Relaxed point defects in AgAl3As2Se2 (P-4m2)

Each is one defect in a periodic cell, named by the atoms that it adds and removes. Nearby atoms may have rearranged, and its site needn't be the most stable one. Unless it was free, the lattice is the bulk crystal's, which may come from another functional.

Al in place of one Ag atom (Ag7Al25As16Se16, charge +2), loosely relaxed in r2SCAN:
64
Lattice="7.9779 7.9779 0 -7.9779 7.9779 0 0 0 11.9621" pbc="T T T"
Ag -0.092 4.044 0.025
Ag -0.09 11.921 0.021
Se -6.093 7.981 1.576
Se 6.078 7.981 1.556
Se -2.049 4.013 1.735
Se 1.957 4.017 1.732
Se -2.028 7.98 1.744
Se -2.047 11.949 1.735
Se 1.956 11.946 1.734
Se 1.964 7.981 1.751
Al -1.965 2.051 3.105
Al 1.984 2.06 3.111
Al -1.981 5.998 3.135
Al 1.998 5.998 3.138
Al -1.982 9.963 3.134
Al 1.998 9.965 3.139
Al -1.965 13.913 3.104
Al 1.983 13.905 3.11
As 0.009 1.986 4.534
As -3.997 5.998 4.53
As 4.016 6.002 4.53
As -3.996 9.965 4.53
As 4.016 9.961 4.53
As 0.008 13.978 4.534
As 0.007 5.983 4.558
As 0.006 9.98 4.558
Al -3.972 3.993 5.979
Al 0.014 3.984 5.979
Al -7.969 7.982 5.98
Al -3.982 7.982 5.978
Al 0.012 7.981 5.981
Al 4.007 7.982 5.984
Al -3.972 11.97 5.98
Al 0.014 11.979 5.98
As -1.967 3.97 7.431
As 1.997 3.973 7.431
As -5.982 7.982 7.422
As -1.985 7.98 7.404
As 2.01 7.98 7.406
As 6.008 7.982 7.429
As -1.967 11.994 7.432
As 1.998 11.991 7.431
Al -5.896 6.01 8.848
Al -1.95 5.988 8.819
Al 2.01 5.989 8.825
Al -5.898 9.953 8.849
Al -1.95 9.973 8.819
Al 2.009 9.973 8.823
Al 5.952 6.01 8.856
Al 5.952 9.955 8.855
Se -3.933 5.981 10.223
Se 0.029 5.974 10.215
Se 3.992 5.988 10.234
Se -3.933 9.984 10.222
Se 0.029 9.987 10.215
Se 3.993 9.979 10.231
Se 0.032 1.897 10.391
Se 0.031 14.067 10.39
Ag -3.998 7.983 11.932
Al 0.001 0.004 11.959
Ag 3.9 3.989 11.956
Ag -0.076 7.979 11.953
Ag 3.863 7.987 11.955
Ag 3.896 11.976 11.957

Al in place of one Ag atom (Ag7Al25As16Se16, charge +1, atomic moments summing to 0.4 μB), loosely relaxed in r2SCAN:
64
Lattice="7.9779 7.9779 0 -7.9779 7.9779 0 0 0 11.9621" pbc="T T T"
Ag -0.069 3.994 0.01
Ag -4.072 7.982 0.017
Ag 3.925 7.983 0.005
Ag -0.069 11.967 0.009
Se 6.133 7.983 1.559
Se -2.037 4.008 1.731
Se -2.025 7.981 1.738
Se 1.979 7.981 1.741
Se -2.036 11.955 1.733
Se 1.962 3.992 1.756
Se -6.017 7.982 1.783
Se 1.961 11.971 1.757
Al -1.959 2.023 3.09
Al -1.979 5.997 3.132
Al 2.001 5.992 3.129
Al -1.979 9.965 3.132
Al 2.001 9.97 3.129
Al -1.959 13.941 3.09
Al 2.017 2.047 3.185
Al 2.017 13.916 3.185
As 4.018 6.003 4.519
As 4.018 9.96 4.519
As -0.004 1.995 4.55
As -3.963 5.986 4.565
As 0.011 5.987 4.554
As -3.963 9.978 4.566
As 0.01 9.977 4.554
As -0.004 13.968 4.55
Al -0.002 0.004 5.982
Al -3.97 3.984 5.974
Al 0.006 3.992 5.982
Al -3.985 7.982 5.991
Al 0.002 7.982 5.98
Al 4.001 7.981 5.971
Al -3.971 11.979 5.975
Al 0.006 11.972 5.983
As -1.985 3.996 7.413
As 1.998 3.983 7.421
As -5.99 7.982 7.421
As -1.989 7.981 7.416
As 2.002 7.981 7.399
As 5.987 7.982 7.416
As -1.985 11.967 7.413
As 1.999 11.981 7.422
Al -5.943 5.999 8.843
Al -1.973 5.988 8.831
Al 2.001 5.99 8.822
Al 5.936 5.981 8.812
Al -5.942 9.964 8.843
Al -1.973 9.974 8.83
Al 2.001 9.972 8.821
Al 5.937 9.982 8.813
Se -3.965 5.996 10.224
Se 0.019 5.97 10.217
Se 3.984 5.987 10.222
Se -3.965 9.969 10.224
Se 0.019 9.993 10.216
Se 3.984 9.977 10.222
Se -0.037 1.935 10.28
Se -0.037 14.027 10.28
Al -7.793 7.982 11.915
Ag -0.064 7.982 11.95
Ag 3.896 3.988 11.956
Ag 3.893 11.978 11.955

Se in place of one As atom (Ag16Al48As31Se33, charge +1), relaxed in r2SCAN:
128
Lattice="-15.9559 0 0 0 -15.9559 0 -7.9779 -7.9779 11.9621" pbc="T T T"
Ag -11.922 -15.91 0
Ag -7.918 -15.903 0.007
Ag -3.924 -15.904 -0.001
Ag -7.922 -11.925 0.006
Ag -15.897 -7.911 0
Ag -7.924 -7.943 0.006
Ag -3.934 -7.93 0.002
Ag -15.897 -3.946 0.002
Ag -7.92 -3.928 0.004
Ag -3.933 -3.934 0.001
Se -9.961 -15.976 1.743
Se -5.948 -15.976 1.745
Se -9.962 -11.986 1.744
Se -5.951 -11.986 1.746
Se -13.939 -7.994 1.75
Se -9.952 -7.997 1.748
Se -5.957 -7.997 1.747
Se -9.95 -4.01 1.746
Se -5.956 -4.01 1.747
Se -13.976 -15.973 1.758
Se -1.94 -15.972 1.76
Se -13.977 -11.983 1.757
Se -1.941 -11.984 1.757
Se -1.967 -7.995 1.751
Se -13.938 -4.008 1.751
Se -1.968 -4.007 1.752
Al -17.973 -17.981 3.141
Al -13.96 -17.982 3.14
Al -9.978 -17.974 3.126
Al -5.997 -17.974 3.127
Al -13.89 -13.977 3.078
Al -9.98 -13.981 3.121
Al -5.997 -13.981 3.122
Al -2.087 -13.977 3.076
Al -17.972 -9.977 3.14
Al -13.96 -9.975 3.139
Al -9.978 -9.989 3.127
Al -5.998 -9.988 3.128
Al -17.965 -6.002 3.139
Al -13.967 -6.001 3.139
Al -9.979 -6.003 3.132
Al -5.996 -6.003 3.131
As -15.965 -17.957 4.544
As -7.987 -17.961 4.546
As -7.988 -13.971 4.546
As -15.965 -9.984 4.543
As -7.987 -9.981 4.547
As -15.966 -5.993 4.549
As -7.987 -5.992 4.548
As -11.969 -17.961 4.55
As -4.005 -17.964 4.551
Se -15.965 -13.973 4.555
As -11.974 -13.97 4.566
As -4.001 -13.971 4.565
As -11.97 -9.98 4.55
As -4.005 -9.978 4.55
As -11.972 -5.994 4.55
As -4.003 -5.994 4.55
Al -15.965 -16.034 6.04
Al -11.964 -15.975 5.982
Al -7.985 -15.967 5.972
Al -4.007 -15.977 5.98
Al -11.964 -11.964 5.983
Al -7.985 -11.973 5.973
Al -4.007 -11.964 5.98
Al -15.965 -11.906 6.04
Al -15.964 -7.982 5.987
Al -11.975 -7.984 5.979
Al -7.988 -7.985 5.975
Al -4 -7.983 5.981
Al -15.964 -4.003 5.987
Al -11.975 -4.001 5.978
Al -7.988 -3.999 5.975
Al -4 -4.003 5.981
As -17.961 -19.958 7.408
As -13.969 -19.957 7.409
As -9.982 -19.952 7.402
As -5.994 -19.953 7.404
As -17.973 -15.959 7.416
As -13.957 -15.958 7.415
As -9.975 -15.962 7.408
As -5.995 -15.962 7.408
As -17.972 -11.982 7.415
As -13.958 -11.984 7.415
As -9.974 -11.976 7.409
As -5.995 -11.976 7.409
As -17.961 -7.983 7.408
As -13.969 -7.983 7.409
As -9.981 -7.986 7.403
As -5.994 -7.988 7.404
Al -17.965 -17.971 8.832
Al -13.977 -17.97 8.833
Al -9.988 -17.96 8.82
Al -5.997 -17.96 8.82
Al -17.959 -13.97 8.846
Al -13.978 -13.971 8.848
Al -9.987 -13.969 8.826
Al -5.998 -13.969 8.825
Al -17.964 -9.97 8.832
Al -13.977 -9.971 8.831
Al -9.988 -9.978 8.821
Al -5.998 -9.979 8.822
Al -17.969 -5.993 8.835
Al -13.978 -5.992 8.834
Al -9.992 -5.991 8.815
Al -5.997 -5.992 8.816
Se -19.971 -21.92 10.212
Se -15.974 -21.92 10.214
Se -11.979 -21.919 10.21
Se -7.997 -21.913 10.194
Se -19.963 -17.926 10.208
Se -15.972 -17.932 10.21
Se -11.981 -17.926 10.209
Se -7.995 -17.903 10.2
Se -19.96 -13.939 10.207
Se -15.969 -13.942 10.223
Se -11.981 -13.939 10.212
Se -7.993 -13.936 10.204
Se -19.962 -9.955 10.207
Se -15.971 -9.951 10.209
Se -11.981 -9.953 10.208
Se -7.995 -9.967 10.204
Ag -23.881 -23.884 11.911
Ag -23.881 -19.885 11.907
Ag -19.899 -19.899 11.96
Ag -11.909 -19.901 11.96
Ag -19.884 -15.904 11.959
Ag -19.885 -11.915 11.96
